Relaxed point defects in Ba4Sn3O10 (I4/mmm)

Each is one defect in a periodic cell, named by the atoms that it adds and removes. Nearby atoms may have rearranged, and its site needn't be the most stable one. Unless it was free, the lattice is the bulk crystal's, which may come from another functional.

One interstitial Sn atom (Ba20O50Sn16, charge +2), loosely relaxed in r2SCAN:
86
Lattice="8.2862 4.1431 0 4.1431 -8.2862 0 2.0716 2.0716 -14.9147" pbc="T T T"
O 6.213 -4.175 -14.899
O 8.283 -2.103 -14.897
Sn 10.357 -2.11 -14.912
O 10.353 -0.039 -14.892
O 4.123 2.037 -14.913
Ba 4.106 -0.043 -12.959
Ba 8.251 -4.172 -12.924
O 6.198 -2.1 -12.901
Ba 8.292 -0.065 -12.937
Ba 12.435 -0.037 -12.918
O 6.204 2.05 -12.923
O 10.331 2.07 -12.906
Ba 8.277 4.12 -12.943
O 6.125 -6.253 -12.848
O 10.437 -2.164 -12.835
O 8.312 -2.161 -10.886
Sn 6.243 -2.098 -10.867
O 4.138 -1.999 -10.869
O 6.226 -0.052 -10.879
O 10.352 -0.016 -10.877
O 4.101 2.032 -10.872
Sn 6.099 1.956 -10.937
O 8.248 2.006 -10.859
Sn 10.374 2.044 -10.899
Sn 6.166 -6.243 -10.78
O 6.189 -4.158 -10.833
Sn 10.38 -2.104 -10.776
O 10.245 4.108 -10.821
O 10.515 -4.244 -10.725
O 12.416 -1.988 -10.538
Sn 8.068 3.256 -9.239
Ba 4.131 -3.762 -8.955
Ba 8.285 -4.152 -8.879
Ba 8.269 -0.161 -8.87
Ba 4.088 0.015 -8.884
O 6.327 1.979 -8.852
O 6.215 -2.066 -8.792
O 10.228 2.012 -8.84
O 6.459 -6.168 -8.721
O 10.157 -2.045 -8.717
Ba 12.467 -2.447 -7.759
O 4.135 -4.119 -6.287
O 8.303 -4.149 -6.151
O 4.162 -0.017 -6.201
O 8.237 -0.007 -6.174
Ba 6.165 -2.087 -6.054
Ba 10.293 2.08 -6.076
O 8.262 3.934 -6.148
Ba 6.275 2.071 -6.045
Ba 6.555 -6.186 -5.899
Ba 10.035 -2.041 -5.902
O 4.143 -6.236 -4.347
Sn 4.125 -4.185 -4.203
O 6.212 -4.184 -4.118
Sn 8.29 -4.149 -4.068
O 10.346 -4.111 -4.072
O 4.131 -2.12 -4.137
O 8.207 -2.076 -4.067
Sn 4.158 -0.058 -4.124
O 2.087 0 -4.119
O 6.198 -0.027 -4.106
Sn 8.242 0.016 -4.101
O 10.329 -0.022 -4.131
O 4.216 2.051 -4.061
Sn 8.284 4.142 -4.126
O 8.266 2.062 -4.041
O 4.135 -4.238 -2.112
Ba 2.064 -2.103 -2.073
Ba 6.194 -2.118 -2.051
O 4.125 -0.051 -2.081
O 8.273 -0.042 -2.063
O 8.298 4.201 -2.078
Ba 6.206 -6.242 -2.034
O 8.258 -4.156 -2.04
Ba 10.349 -2.087 -2.028
Ba 6.205 2.054 -2.045
Sn 4.128 -0.038 -0.051
Sn 4.128 -4.179 -0.045
O 10.351 -4.174 -0.036
O 4.125 -2.113 -0.038
O 6.199 -0.031 -0.015
Sn 8.268 -0.033 -0.035
O 10.342 -0.036 -0.022
O 4.12 2.036 -0.03
O 8.276 2.049 -0.038
Sn 8.273 4.115 -0.018

One interstitial Sn atom (Ba20O50Sn16, charge +3, atomic moments summing to 0.9 μB), loosely relaxed in r2SCAN:
86
Lattice="8.2862 4.1431 0 4.1431 -8.2862 0 2.0716 2.0716 -14.9147" pbc="T T T"
O 6.209 -4.151 -14.888
O 12.435 -2.074 -14.913
O 10.355 0.005 -14.903
Sn 6.216 2.067 -14.911
O 6.297 -6.257 -12.868
Ba 8.296 -4.145 -12.921
O 10.349 -2.083 -12.905
O 6.138 -2.041 -12.868
Ba 4.141 -0.005 -12.903
Ba 8.272 -0.01 -12.946
Ba 12.418 -0.001 -12.921
O 6.224 2.057 -12.856
O 10.349 2.098 -12.857
Ba 8.302 4.152 -12.944
O 6.216 -4.145 -10.867
O 8.276 -2.158 -10.924
Sn 10.36 -2.074 -10.898
O 12.442 -1.988 -10.929
Sn 6.268 -6.183 -10.839
O 10.394 -4.157 -10.816
Sn 6.164 -2.106 -10.839
O 6.201 -0.01 -10.777
O 10.32 0.01 -10.822
Sn 6.257 2.065 -10.802
Sn 10.315 2.076 -10.806
O 10.371 4.151 -10.771
O 4.08 -2.073 -10.689
O 4.208 2.069 -10.687
O 8.286 2.07 -10.742
Ba 8.271 -0.403 -9.076
Ba 8.298 4.55 -9.077
Ba 8.276 -4.156 -8.886
Ba 4.151 -4.135 -8.886
Ba 4.142 -0.002 -8.859
O 6.197 -6.15 -8.769
O 6.231 -2.138 -8.769
O 10.356 -2.07 -8.816
O 6.412 2.061 -8.605
O 10.161 2.079 -8.607
Sn 8.286 2.067 -7.496
O 8.295 0.251 -6.33
O 8.275 3.886 -6.337
O 8.226 -4.171 -6.18
O 4.203 -4.116 -6.178
Ba 6.209 -6.205 -6.063
Ba 6.217 -2.081 -6.063
Ba 10.358 -2.073 -6.088
O 4.141 -0.002 -6.129
Ba 2.445 -2.083 -5.858
Ba 5.842 2.078 -5.863
O 4.14 -6.285 -4.286
O 8.285 -2.003 -4.282
O 10.346 -4.126 -4.167
O 10.363 -0.021 -4.164
Sn 4.173 -4.197 -4.109
O 6.213 -4.143 -4.087
Sn 8.25 -4.089 -4.112
O 2.057 -0.028 -4.128
O 6.223 0.028 -4.127
Sn 8.287 0.046 -4.126
O 8.285 2.072 -4.124
Sn 8.279 4.096 -4.132
O 4.219 -2.086 -4.015
Sn 4.14 0 -4.049
O 4.063 2.086 -4.019
O 4.12 -4.247 -2.079
O 8.309 -4.05 -2.081
O 8.291 -0.026 -2.077
O 8.274 4.173 -2.081
Ba 6.212 -6.23 -2.026
Ba 2.073 -2.086 -2
Ba 6.213 -2.059 -2.025
Ba 10.357 -2.072 -2.037
O 4.147 0.001 -2.039
Ba 6.216 2.081 -2.003
O 8.287 -6.208 -0.038
Sn 4.134 -4.156 -0.014
O 6.205 -4.149 -0.017
Sn 8.284 -4.134 -0.028
O 4.153 -2.085 -0.04
Sn 0.009 0 -0.017
O 2.08 -0.016 -0.025
O 6.214 0.007 -0.009
Sn 8.285 -0.002 -0.011
O 10.351 0.01 -0.025
O 8.281 2.072 -0.039

O in place of one Ba atom (Ba19O51Sn15, charge -2), loosely relaxed in r2SCAN:
85
Lattice="8.2862 4.1431 0 4.1431 -8.2862 0 2.0716 2.0716 -14.9147" pbc="T T T"
O 6.213 -4.146 -14.868
O 10.357 -4.141 -14.871
O 4.139 -2.072 -14.875
O 8.281 -2.075 -14.869
O 12.425 -2.066 -14.9
O 6.209 0.002 -14.894
O 10.346 0.002 -14.871
O 4.14 2.07 -14.888
O 8.275 2.075 -14.86
Sn 10.35 2.075 -14.911
O 10.352 4.145 -14.884
O 6.216 -6.236 -12.881
Ba 8.293 -4.128 -12.87
Ba 4.153 -0.012 -12.859
Ba 8.275 0.001 -12.859
Ba 12.412 0.011 -12.869
Ba 8.263 4.133 -12.867
O 6.202 -2.051 -12.847
O 10.362 -2.077 -12.839
O 6.175 2.071 -12.829
O 10.363 2.083 -12.842
Sn 6.203 -6.213 -10.861
O 6.213 -4.149 -10.853
O 10.349 -4.146 -10.775
O 4.135 -2.092 -10.798
Sn 6.21 -2.078 -10.77
O 8.282 -2.054 -10.821
Sn 10.35 -2.076 -10.759
O 12.427 -2.065 -10.818
O 6.21 -0.003 -10.793
O 10.346 0.004 -10.797
Sn 6.201 2.072 -10.751
O 8.278 2.074 -10.822
Sn 10.348 2.081 -10.769
O 10.354 4.155 -10.786
O 4.11 2.069 -10.74
O 5.876 -6.141 -8.796
Ba 4.13 -4.121 -8.776
Ba 4.14 -0.03 -8.762
Ba 8.275 -0.007 -8.818
Ba 8.298 4.155 -8.765
Ba 8.231 -4.174 -8.736
O 6.233 -2.102 -8.719
O 10.371 -2.046 -8.711
O 6.252 2.052 -8.707
O 10.321 2.065 -8.717
O 6.971 -6.298 -7.797
O 4.012 -3.969 -6.186
O 8.493 -3.96 -6.164
O 4.32 -0.224 -6.166
O 8.277 -0.002 -6.191
O 8.102 4.008 -6.187
Ba 6.231 -2.137 -6.031
Ba 10.405 -2.053 -6.035
Ba 6.127 2.07 -6.039
Ba 10.355 2.129 -6.032
Sn 4.168 -4.155 -4.166
Sn 8.276 -4.164 -4.16
Sn 4.122 0.011 -4.163
Sn 8.298 4.167 -4.171
Sn 8.283 0.001 -4.131
O 10.35 0.022 -4.065
O 8.267 2.066 -4.068
O 4.066 -6.206 -4.046
O 6.223 -4.068 -4.04
O 10.361 -4.143 -3.996
O 4.141 -2.076 -3.989
O 8.301 -2.061 -4.039
O 2.065 -0.077 -4.047
O 6.223 -0.013 -4.049
O 4.213 2.065 -4.043
Ba 6.214 -6.213 -2.139
Ba 2.079 -2.079 -2.074
Ba 6.201 -2.07 -2.067
Ba 10.353 -2.073 -2.072
Ba 6.213 2.081 -2.074
O 8.31 4.151 -2.057
O 4.144 -4.171 -2.044
O 8.258 -4.149 -2.043
O 4.141 0.027 -2.045
O 8.281 0.003 -2.031
Sn 4.142 -4.149 -0.005
Sn 8.278 -4.143 -0.001
Sn 4.132 0.005 0
Sn 8.287 4.145 -0.024

O in place of one Ba atom (Ba19O51Sn15, charge -4), loosely relaxed in r2SCAN:
85
Lattice="8.2862 4.1431 0 4.1431 -8.2862 0 2.0716 2.0716 -14.9147" pbc="T T T"
O 6.191 -4.149 -14.855
O 10.341 -4.143 -14.879
O 12.406 -2.07 -14.885
O 8.261 2.071 -14.875
Sn 10.338 2.076 -14.908
O 12.413 2.077 -14.907
O 10.331 4.15 -14.872
O 6.25 -6.226 -12.875
O 10.26 -2.059 -12.873
O 6.197 -2.032 -12.858
Ba 8.262 -0.006 -12.861
Ba 12.395 0.011 -12.863
O 10.392 2.043 -12.87
O 6.146 2.065 -12.858
Ba 8.257 4.134 -12.869
Ba 8.263 -4.136 -12.837
Ba 4.133 -0.003 -12.832
O 12.359 -2.072 -11.019
O 8.291 2.058 -10.992
O 6.186 -4.121 -10.905
O 10.326 4.131 -10.878
Sn 6.164 -6.208 -10.835
O 10.332 -4.141 -10.834
O 4.114 -2.129 -10.843
Sn 10.32 -2.08 -10.772
O 8.26 -2.011 -10.837
O 6.184 -0.004 -10.824
O 10.332 0 -10.801
O 4.128 2.071 -10.786
Sn 6.213 2.073 -10.769
Sn 10.34 2.072 -10.774
Sn 6.182 -2.064 -10.748
O 5.89 -6.176 -8.887
Ba 4.167 -4.177 -8.795
Ba 8.261 -0.01 -8.826
O 6.559 2.058 -8.793
Ba 8.296 4.194 -8.791
Ba 8.149 -4.28 -8.653
O 6.177 -2.093 -8.707
O 10.431 -2.042 -8.727
Ba 3.986 0.124 -8.65
O 10.241 2.068 -8.726
O 4.094 2.063 -7.345
O 4.013 -3.969 -6.172
O 8.29 -0.053 -6.174
O 8.137 4.045 -6.19
O 8.44 -3.703 -6.099
O 4.188 -0.479 -6.099
Ba 6.113 2.057 -6.109
Ba 6.218 -2.129 -6.037
Ba 10.42 -2.043 -6.05
Ba 10.316 2.096 -6.038
Sn 8.263 -4.149 -4.158
Sn 4.093 -0.001 -4.161
Sn 8.28 4.16 -4.174
Sn 4.152 -4.156 -4.149
O 6.195 -0.012 -4.063
Sn 8.26 0.005 -4.121
O 10.336 0.001 -4.057
O 4.063 -6.21 -4.04
O 6.206 -4.076 -4.018
O 10.349 -4.139 -4.004
O 2.041 -0.07 -4.01
O 4.188 2.068 -4.023
O 8.308 2.067 -4.018
O 4.116 -2.104 -3.878
O 8.272 -2.038 -3.904
Ba 6.201 -6.215 -2.137
Ba 2.054 -2.079 -2.06
Ba 6.187 -2.065 -2.058
Ba 10.339 -2.079 -2.067
Ba 6.193 2.081 -2.091
O 4.116 -4.219 -2.035
O 8.264 -4.178 -2.042
O 4.137 0.043 -2.044
O 8.255 0.051 -2.02
O 8.267 4.16 -2.047
Sn 4.124 -4.151 -0.001
O 6.187 -4.153 -0.012
Sn 8.256 -4.146 -0.005
Sn 12.413 -4.14 -0.011
O 4.125 -2.069 -0.004
O 8.262 -2.072 -0.003
O 2.052 0.001 -0.008
Sn 4.116 0.005 -0.005

O in place of one Ba atom (Ba19O51Sn15, charge -1, atomic moments summing to 0.9 μB), loosely relaxed in r2SCAN:
85
Lattice="8.2862 4.1431 0 4.1431 -8.2862 0 2.0716 2.0716 -14.9147" pbc="T T T"
O 6.214 -4.146 -14.89
O 10.357 -4.143 -14.871
O 4.141 -2.074 -14.872
O 8.287 -2.071 -14.861
O 12.428 -2.069 -14.897
O 6.212 -0.005 -14.868
O 10.35 0.004 -14.857
O 4.141 2.065 -14.898
O 8.276 2.073 -14.853
O 10.354 4.145 -14.889
O 6.222 -6.217 -12.899
Ba 8.3 -4.128 -12.892
Ba 4.158 -0.018 -12.881
Ba 8.279 -0.002 -12.858
Ba 12.412 0.015 -12.88
Ba 8.267 4.129 -12.879
O 6.206 -2.106 -12.835
O 10.394 -2.077 -12.835
O 6.162 2.074 -12.831
O 10.364 2.109 -12.832
Sn 6.216 -6.215 -10.897
O 10.353 -4.144 -10.79
O 4.14 -2.074 -10.79
Sn 6.214 -2.082 -10.772
O 8.283 -2.075 -10.811
Sn 10.363 -2.07 -10.773
O 6.205 0 -10.802
O 10.359 0 -10.801
Sn 6.207 2.07 -10.769
O 8.286 2.075 -10.816
Sn 10.352 2.08 -10.771
O 6.21 -4.181 -10.723
O 12.467 -2.075 -10.729
O 4.098 2.073 -10.683
O 10.362 4.182 -10.714
Ba 4.081 -4.092 -8.772
Ba 8.328 -4.099 -8.779
Ba 4.195 -0.046 -8.777
Ba 8.282 -0.003 -8.815
Ba 8.238 4.093 -8.774
O 6.22 -2.068 -8.723
O 10.345 -2.07 -8.725
O 6.246 2.063 -8.725
O 10.343 2.07 -8.721
O 5.932 -6.196 -8.596
O 6.861 -6.233 -7.604
O 4.006 -3.987 -6.202
O 8.438 -3.997 -6.199
O 4.272 -0.167 -6.199
O 8.284 -0.005 -6.206
O 8.124 4.009 -6.208
Ba 6.22 -2.127 -6.027
Ba 10.409 -2.057 -6.025
Ba 6.139 2.063 -6.035
Ba 10.345 2.124 -6.024
Sn 4.168 -4.157 -4.176
Sn 8.267 -4.168 -4.172
Sn 4.111 0.015 -4.173
Sn 8.297 4.171 -4.187
O 4.062 -6.205 -4.053
O 8.292 -2.066 -4.071
O 2.061 -0.079 -4.053
O 6.212 -0.014 -4.079
Sn 8.28 0.001 -4.144
O 10.349 0.013 -4.07
O 8.268 2.066 -4.077
O 6.22 -4.063 -4.05
O 10.351 -4.142 -4.042
O 4.14 -2.072 -4.034
O 4.215 2.065 -4.049
Ba 6.213 -6.214 -2.163
O 4.148 -4.152 -2.052
Ba 2.078 -2.085 -2.083
Ba 6.201 -2.063 -2.076
Ba 10.346 -2.076 -2.082
O 4.145 0.01 -2.051
Ba 6.217 2.081 -2.086
O 8.294 4.146 -2.078
O 8.267 -4.141 -2.05
O 8.274 -0.005 -2.039
Sn 4.146 -4.153 -0.013
Sn 8.283 -4.143 -0.011
Sn 4.133 0.002 -0.012
Sn 8.28 0.004 -0.002
Sn 8.288 4.146 -0.05

O in place of one Ba atom (Ba19O51Sn15, charge -3, atomic moments summing to 0.8 μB), loosely relaxed in r2SCAN:
85
Lattice="8.2862 4.1431 0 4.1431 -8.2862 0 2.0716 2.0716 -14.9147" pbc="T T T"
O 6.185 -4.146 -14.857
O 10.327 -4.14 -14.875
O 8.25 -2.077 -14.91
O 12.396 -2.07 -14.883
Sn 14.473 -2.069 -14.912
O 6.187 0.003 -14.912
O 10.322 -0.003 -14.903
O 4.114 2.074 -14.901
Sn 6.183 2.08 -14.912
O 8.257 2.076 -14.878
Sn 10.331 2.073 -14.904
O 12.403 2.07 -14.891
O 10.328 4.148 -14.872
O 6.203 -6.223 -12.854
O 10.284 -2.063 -12.857
O 6.188 -2.032 -12.851
Ba 8.25 -0.001 -12.861
Ba 12.394 -0.002 -12.852
O 10.367 2.047 -12.862
O 6.168 2.062 -12.852
Ba 8.252 4.14 -12.855
Ba 8.258 -4.142 -12.846
Ba 4.12 0.006 -12.843
O 8.274 2.056 -10.96
O 6.185 -4.121 -10.868
O 12.377 -2.074 -10.914
Sn 6.19 -6.214 -10.796
O 10.312 -4.136 -10.813
O 4.1 -2.117 -10.827
Sn 6.168 -2.06 -10.768
Sn 10.325 -2.075 -10.771
O 8.249 -2.026 -10.81
O 6.161 0.003 -10.785
O 10.33 -0.008 -10.8
O 4.133 2.077 -10.846
Sn 6.197 2.08 -10.756
Sn 10.318 2.057 -10.781
O 10.329 4.125 -10.849
O 6.015 -6.18 -8.817
Ba 4.163 -4.212 -8.78
Ba 8.159 -4.1 -8.755
Ba 3.993 -0.084 -8.756
Ba 8.265 0.01 -8.822
O 6.618 2.096 -8.77
Ba 8.304 4.213 -8.771
O 6.143 -2.081 -8.712
O 10.37 -2.054 -8.715
O 10.252 2.054 -8.725
O 4.631 2.043 -7.849
O 3.995 -3.981 -6.176
O 8.27 -0.029 -6.163
O 8.138 4.028 -6.167
O 8.374 -3.831 -6.138
O 4.163 -0.33 -6.133
Ba 6.182 -2.117 -6.01
Ba 10.384 -2.067 -6.024
Ba 6.189 2.066 -6.007
Ba 10.319 2.107 -6.017
Sn 4.14 -4.162 -4.152
Sn 8.24 -4.158 -4.159
Sn 4.08 0.006 -4.155
Sn 8.282 4.171 -4.15
O 6.189 -0.015 -4.054
Sn 8.26 -0.004 -4.106
O 10.327 0.002 -4.055
O 4.183 2.067 -4.055
O 4.046 -6.209 -4.034
O 6.188 -4.073 -4.012
O 10.336 -4.141 -4.019
O 8.27 -2.053 -3.966
O 2.033 -0.067 -3.992
O 8.291 2.065 -4.012
O 4.107 -2.092 -3.938
Ba 6.189 -6.212 -2.127
Ba 6.174 -2.067 -2.055
Ba 10.327 -2.08 -2.058
Ba 6.184 2.082 -2.063
O 4.104 -4.193 -2.035
O 8.255 -4.174 -2.043
Ba 2.051 -2.079 -2.049
O 4.127 0.04 -2.041
O 8.253 0.025 -2.019
O 8.249 4.161 -2.035
Sn 4.113 -4.149 0.001
Sn 8.248 -4.144 0

O in place of one Sn atom (Ba20O51Sn14, charge -2), loosely relaxed in r2SCAN:
85
Lattice="8.2862 4.1431 0 4.1431 -8.2862 0 2.0716 2.0716 -14.9147" pbc="T T T"
Sn 10.336 -2.084 -14.913
Sn 6.19 2.087 -14.885
O 8.251 2.069 -14.87
O 6.246 -6.216 -13.037
O 6.184 -2.006 -12.886
O 10.332 -2.034 -12.877
Ba 8.284 -0.008 -12.898
O 10.391 1.944 -12.898
Ba 8.105 -4.213 -12.775
Ba 3.964 0.055 -12.797
O 5.992 2.048 -12.805
Ba 8.425 4.289 -12.763
Ba 12.583 -0.144 -12.731
O 8.249 1.975 -10.875
O 10.29 3.928 -10.868
O 10.252 -4.176 -10.809
O 6.258 -3.951 -10.761
O 4.135 -2.117 -10.757
Sn 10.315 -2.076 -10.777
O 12.288 -2.126 -10.752
Sn 6.195 -1.994 -10.775
O 8.281 -1.917 -10.834
O 6.046 0.046 -10.798
O 10.369 -0.015 -10.773
Sn 10.359 1.983 -10.788
Sn 6.239 2.076 -10.745
O 4.041 2.334 -10.574
O 2.761 1.825 -9.99
Ba 4.287 -4.279 -9.013
Ba 8.38 4.188 -9
Ba 8.269 -3.954 -8.855
Ba 4.083 -0.122 -8.855
Ba 8.304 0.021 -8.839
O 10.277 -2.079 -8.677
O 6.241 -1.926 -8.664
O 10.323 2.007 -8.676
O 6.313 2.094 -8.702
O 6.668 -6.105 -8.557
O 4.168 -4.177 -6.22
O 8.268 -4.129 -6.188
O 4.117 -0.008 -6.195
O 8.295 -0.013 -6.199
O 8.325 4.182 -6.241
Ba 6.207 -2.065 -6.061
Ba 10.368 -2.066 -6.084
Ba 6.199 2.082 -6.104
Ba 10.36 2.054 -6.083
Ba 6.239 -6.217 -6.002
Sn 4.14 -4.144 -4.151
O 10.359 -4.147 -4.161
O 6.211 0.006 -4.168
O 4.133 2.071 -4.15
O 8.283 2.075 -4.168
Sn 8.283 4.142 -4.176
O 4.145 -6.216 -4.113
O 6.211 -4.147 -4.125
Sn 8.287 -4.138 -4.136
O 4.134 -2.074 -4.148
O 8.285 -2.071 -4.11
O 2.067 0.01 -4.107
Sn 4.142 -0.003 -4.136
Sn 8.278 -0.001 -4.146
O 10.354 -0.004 -4.134
O 8.27 -4.184 -2.089
O 4.137 -4.108 -2.094
O 4.197 0.007 -2.084
O 8.239 0.006 -2.09
O 8.245 4.124 -2.117
Ba 6.209 -6.203 -2.031
Ba 2.067 -2.076 -2.048
Ba 6.195 -2.071 -2.045
Ba 10.343 -2.07 -2.038
Ba 6.196 2.057 -2.03
O 2.08 -0.007 -0.157
O 4.126 -6.182 -0.095
O 10.319 -4.141 -0.078
O 8.238 -2.086 -0.113
O 10.342 0.017 -0.08
O 8.262 2.031 -0.073
Sn 8.275 4.139 -0.08
O 8.264 -6.22 -0.021
Sn 4.114 -4.124 -0.008
O 6.194 -4.139 -0.042
O 4.144 -2.052 -0.043
Sn 8.276 -0.026 -0.002

O in place of one Sn atom (Ba20O51Sn14, charge -4), loosely relaxed in r2SCAN:
85
Lattice="8.2862 4.1431 0 4.1431 -8.2862 0 2.0716 2.0716 -14.9147" pbc="T T T"
O 6.212 -6.214 -13.051
O 6.18 -2.027 -12.906
O 10.344 -2.037 -12.921
Ba 8.281 -0.004 -12.897
O 6.217 2.034 -12.921
O 10.384 2.004 -12.906
Ba 8.134 -4.291 -12.743
Ba 12.577 -0.124 -12.743
Ba 3.989 0.119 -12.744
Ba 8.429 4.284 -12.745
O 10.353 -4.145 -10.891
O 8.309 -1.995 -10.89
O 6.224 -0.011 -10.852
O 8.256 1.989 -10.893
O 6.263 -3.981 -10.824
O 4.14 -2.074 -10.757
Sn 10.339 -2.061 -10.814
O 12.299 -2.077 -10.837
Sn 6.194 -2.017 -10.765
O 10.343 0.005 -10.842
Sn 10.371 2.011 -10.767
O 4.265 2.074 -10.833
Sn 6.226 2.058 -10.816
O 10.305 3.975 -10.832
Ba 4.389 -4.389 -8.992
Ba 8.328 -4.089 -9.004
Ba 3.885 0.243 -8.993
Ba 8.239 4.086 -9.008
Ba 8.282 -0.003 -8.882
O 10.265 -2.073 -8.715
O 6.299 -1.975 -8.686
O 10.263 1.978 -8.687
O 6.3 2.067 -8.716
O 5.699 -6.727 -8.252
O 6.723 -5.696 -8.242
O 4.14 -4.148 -6.198
O 8.365 -4.094 -6.175
O 4.12 -0.009 -6.202
O 8.293 -0.013 -6.22
O 8.207 4.087 -6.183
Ba 6.202 -2.094 -6.142
Ba 10.383 -2.084 -6.128
Ba 6.174 2.071 -6.13
Ba 10.366 2.078 -6.142
Ba 6.206 -6.224 -5.877
Sn 4.13 -4.139 -4.154
Sn 4.148 -0.014 -4.158
O 6.215 -0.019 -4.173
Sn 8.283 -0.008 -4.172
Sn 8.265 4.115 -4.155
O 4.112 -6.225 -4.083
O 10.353 -4.154 -4.065
O 6.213 -4.117 -4.113
Sn 8.296 -4.132 -4.143
O 4.136 -2.075 -4.141
O 8.296 -2.066 -4.125
O 2.061 -0.034 -4.087
O 10.352 0.004 -4.146
O 4.164 2.066 -4.1
O 8.27 2.05 -4.136
O 8.241 -4.153 -2.097
O 4.14 -4.123 -2.105
Ba 2.074 -2.086 -2.052
Ba 6.214 -2.076 -2.062
O 4.184 -0.004 -2.108
O 8.271 -0.011 -2.111
O 8.288 4.114 -2.111
Ba 6.215 -6.207 -2.023
Ba 10.343 -2.064 -2.049
Ba 6.205 2.046 -2.046
O 4.138 -6.191 -0.125
O 6.198 -4.14 -0.07
O 10.327 -4.148 -0.134
O 4.154 -2.068 -0.103
O 8.262 -2.084 -0.109
O 2.095 -0.004 -0.135
O 6.22 -0.014 -0.068
O 10.352 -0.007 -0.11
O 8.286 2.034 -0.104
O 4.137 2.066 -0.085
Sn 8.281 4.134 -0.083
Sn 8.27 -4.157 -0.015
Sn 4.123 -4.131 -0.009
Sn 4.153 0.005 -0.016
Sn 8.295 -0.022 -0.012

O in place of one Sn atom (Ba20O51Sn14, charge -1, atomic moments summing to 0.9 μB), loosely relaxed in r2SCAN:
85
Lattice="8.2862 4.1431 0 4.1431 -8.2862 0 2.0716 2.0716 -14.9147" pbc="T T T"
Sn 6.208 2.089 -14.897
O 8.265 2.073 -14.869
Sn 10.36 2.055 -14.913
O 6.261 -6.214 -13.022
O 10.329 -2.072 -12.87
O 6.208 -2.022 -12.873
Ba 8.307 -0.006 -12.91
O 10.375 2.03 -12.872
Ba 8.139 -4.201 -12.825
Ba 12.584 -0.142 -12.757
Ba 3.994 0.049 -12.824
O 6.027 2.064 -12.797
Ba 8.455 4.306 -12.769
O 10.171 -4.199 -10.802
O 6.285 -3.973 -10.753
O 4.163 -2.123 -10.778
Sn 10.302 -2.078 -10.783
Sn 6.212 -1.998 -10.785
O 8.275 -1.922 -10.824
O 10.365 -0.008 -10.806
O 6.071 0.064 -10.808
O 8.302 2.036 -10.845
Sn 10.39 2.002 -10.778
Sn 6.315 2.081 -10.779
O 10.377 3.973 -10.764
O 12.271 -2.142 -10.723
O 3.838 2.055 -10.464
O 6.629 -6.226 -10.128
Ba 4.227 -4.236 -8.986
Ba 8.37 4.187 -8.969
Ba 8.26 -4.006 -8.85
Ba 4.121 -0.147 -8.84
Ba 8.318 0.023 -8.828
O 6.22 2.088 -8.752
O 6.465 -6.227 -8.703
O 10.236 -2.094 -8.687
O 6.24 -1.926 -8.687
O 10.37 1.959 -8.682
O 4.178 -4.181 -6.227
O 8.259 -4.157 -6.204
O 4.125 0.023 -6.202
O 8.291 0.002 -6.202
O 8.33 4.175 -6.236
Ba 6.214 -2.069 -6.063
Ba 10.365 -2.063 -6.082
Ba 6.209 2.082 -6.103
Ba 10.368 2.055 -6.083
Ba 6.236 -6.213 -5.995
Sn 4.145 -4.14 -4.155
O 10.362 -4.146 -4.164
O 4.144 -2.07 -4.16
O 6.217 0.008 -4.161
Sn 8.288 4.144 -4.17
O 4.154 -6.213 -4.124
O 6.216 -4.15 -4.128
Sn 8.291 -4.138 -4.142
O 8.288 -2.073 -4.136
O 2.074 0.013 -4.115
Sn 4.149 0 -4.139
Sn 8.285 0.001 -4.147
O 10.36 -0.001 -4.139
O 4.14 2.075 -4.136
O 8.289 2.076 -4.149
O 8.28 -4.152 -2.085
O 4.141 -4.101 -2.092
O 4.193 -0.003 -2.084
O 8.258 -0.019 -2.086
O 8.261 4.139 -2.11
Ba 6.218 -6.199 -2.035
Ba 2.079 -2.075 -2.047
Ba 6.206 -2.071 -2.046
Ba 10.349 -2.063 -2.036
Ba 6.206 2.061 -2.034
O 4.136 -6.179 -0.089
O 10.33 -4.141 -0.065
O 2.095 0.001 -0.124
O 8.274 2.039 -0.085
Sn 8.287 4.144 -0.072
Sn 8.277 -4.157 0.001
Sn 4.123 -4.123 -0.008
O 6.204 -4.14 -0.03
O 4.151 -2.05 -0.013
O 8.257 -2.08 -0.044
O 10.351 0.016 -0.046
O 4.133 2.065 -0.017
